Relaxed point defects in Ca3GaAs3 (Pnma)

Each is one defect in a periodic cell, named by the atoms that it adds and removes. Nearby atoms may have rearranged, and its site needn't be the most stable one. Unless it was free, the lattice is the bulk crystal's, which may come from another functional.

One Ga vacancy (As36Ca36Ga11, net moment 1.2 μB), relaxed in r2SCAN:
83
Lattice="12.217 0 0 0 12.5768 0 12.217 12.5768 13.4204" pbc="T T T"
Ca 7.868 3.161 0.023
Ca 7.892 7.336 0.026
Ca 7.868 11.512 0.023
Ca 13.027 5.242 1.444
Ca 13.027 9.43 1.444
Ca 13.026 13.625 1.415
As 10.941 3.154 1.499
As 10.939 7.336 1.525
As 10.941 11.519 1.499
As 3.083 3.134 1.613
As 3.075 7.336 1.63
As 3.083 11.539 1.613
As 6.617 5.247 2.021
As 6.617 9.426 2.021
As 6.622 13.625 2.006
Ga 5.331 3.143 2.71
Ga 5.333 7.336 2.713
Ga 5.331 11.53 2.71
Ca 9.473 13.625 2.841
Ca 9.456 5.249 2.878
Ca 9.456 9.424 2.878
Ca 15.55 5.237 3.813
Ca 15.55 9.436 3.813
Ca 15.541 13.625 3.808
Ga 11.446 7.336 4.011
Ga 11.451 11.526 3.987
Ga 11.451 15.724 3.987
As 12.721 5.238 4.713
As 12.721 9.435 4.713
As 12.711 13.625 4.703
As 9.176 11.521 5.011
As 9.176 15.729 5.011
As 9.177 7.336 5.073
As 4.8 7.336 5.19
As 4.797 11.529 5.183
Ca 6.907 13.625 5.17
As 4.797 15.721 5.183
Ca 6.892 5.235 5.252
Ca 6.892 9.438 5.252
Ca 13.989 7.336 6.697
Ca 13.971 11.537 6.713
Ca 13.971 15.713 6.713
Ca 10.355 9.463 6.777
Ca 10.306 13.625 6.756
Ca 10.355 17.787 6.777
As 7.528 13.625 8.022
As 19.636 9.456 8.243
Ca 17.568 11.598 8.191
Ca 17.568 15.652 8.191
As 19.636 17.793 8.243
Ca 17.532 19.913 8.165
As 15.242 9.445 8.335
As 15.242 17.805 8.335
As 15.23 13.625 8.351
As 11.691 19.913 8.73
As 11.621 11.537 8.761
As 11.621 15.713 8.761
Ga 12.963 9.46 9.415
Ga 12.96 13.625 9.426
Ga 12.963 17.79 9.415
Ca 8.85 19.913 9.638
Ca 20.873 11.669 9.791
Ca 20.873 15.58 9.791
Ca 15.05 11.512 10.546
Ca 15.05 15.738 10.546
Ca 14.966 19.913 10.495
Ga 19.035 17.829 10.752
Ga 19.035 21.997 10.752
As 17.886 11.486 11.394
As 17.886 15.764 11.394
As 17.799 19.913 11.387
As 21.355 17.834 11.793
As 21.355 21.993 11.793
Ca 11.447 11.501 11.925
As 13.538 13.625 11.879
Ca 11.447 15.749 11.925
As 13.52 17.827 11.889
As 13.52 22 11.889
As 21.517 13.625 11.973
Ca 11.419 19.913 11.957
Ca 16.617 13.625 13.324
Ca 16.546 17.804 13.356
Ca 16.546 22.022 13.356
